Relaxed crystal structures

Ti2Ag2In (I4/mmm), relaxed in r2SCAN:
{"group": "I4/mmm", "cell": {"a": 2.965, "c": 20.532}, "sites": [["In", "2a", 0, 0, 0], ["Ti", "4e", 0, 0, 0.3937], ["Ag", "4e", 0, 0, 0.2012]]}

Ti2Ag2Al (I4/mmm), relaxed in r2SCAN:
{"group": "I4/mmm", "cell": {"a": 2.873, "c": 20.277}, "sites": [["Al", "2a", 0, 0, 0], ["Ti", "4e", 0, 0, 0.4044], ["Ag", "4e", 0, 0, 0.198]]}

Ti2Ag2Al (I4/mmm), relaxed in PBEsol:
{"group": "I4/mmm", "cell": {"a": 2.84, "c": 20.032}, "sites": [["Al", "2a", 0, 0, 0], ["Ti", "4e", 0, 0, 0.4043], ["Ag", "4e", 0, 0, 0.1982]]}

Zr2Ag2Al (I4/mmm), relaxed in r2SCAN:
{"group": "I4/mmm", "cell": {"a": 3.041, "c": 20.519}, "sites": [["Al", "2a", 0, 0, 0], ["Zr", "4e", 0, 0, 0.402], ["Ag", "4e", 0, 0, 0.2034]]}

Zr2Ag3 (I4/mmm), no spin, relaxed in r2SCAN:
{"group": "I4/mmm", "cell": {"a": 3.495, "c": 15.876}, "sites": [["Ag", "2a", 0, 0, 0], ["Zr", "4e", 0, 0, 0.3953], ["Ag", "4e", 0, 0, 0.2048]]}

Zr2Ag2Tl (I4/mmm), relaxed in r2SCAN:
{"group": "I4/mmm", "cell": {"a": 3.171, "c": 20.248}, "sites": [["Tl", "2a", 0, 0, 0], ["Zr", "4e", 0, 0, 0.3914], ["Ag", "4e", 0, 0, 0.2069]]}

Zr2Ag2Al (I4/mmm), relaxed in r2SCAN:
{"group": "I4/mmm", "cell": {"a": 3.135, "c": 19.499}, "sites": [["Al", "2a", 0, 0, 0], ["Ag", "4e", 0, 0, 0.4185], ["Zr", "4e", 0, 0, 0.1934]]}

Ti2Ag2Al (I4/mmm), relaxed in PBEsol:
{"group": "I4/mmm", "cell": {"a": 2.938, "c": 18.944}, "sites": [["Al", "2a", 0, 0, 0], ["Ag", "4e", 0, 0, 0.4066], ["Ti", "4e", 0, 0, 0.2011]]}

Ti2Au2Al (I4/mmm), relaxed in PBEsol:
{"group": "I4/mmm", "cell": {"a": 3.185, "c": 16.035}, "sites": [["Al", "2a", 0, 0, 0], ["Au", "4e", 0, 0, 0.3997], ["Ti", "4e", 0, 0, 0.1988]]}

Ti2Ag2Al (I4/mmm), relaxed in r2SCAN:
{"group": "I4/mmm", "cell": {"a": 2.959, "c": 19.098}, "sites": [["Al", "2a", 0, 0, 0], ["Ag", "4e", 0, 0, 0.4071], ["Ti", "4e", 0, 0, 0.2011]]}
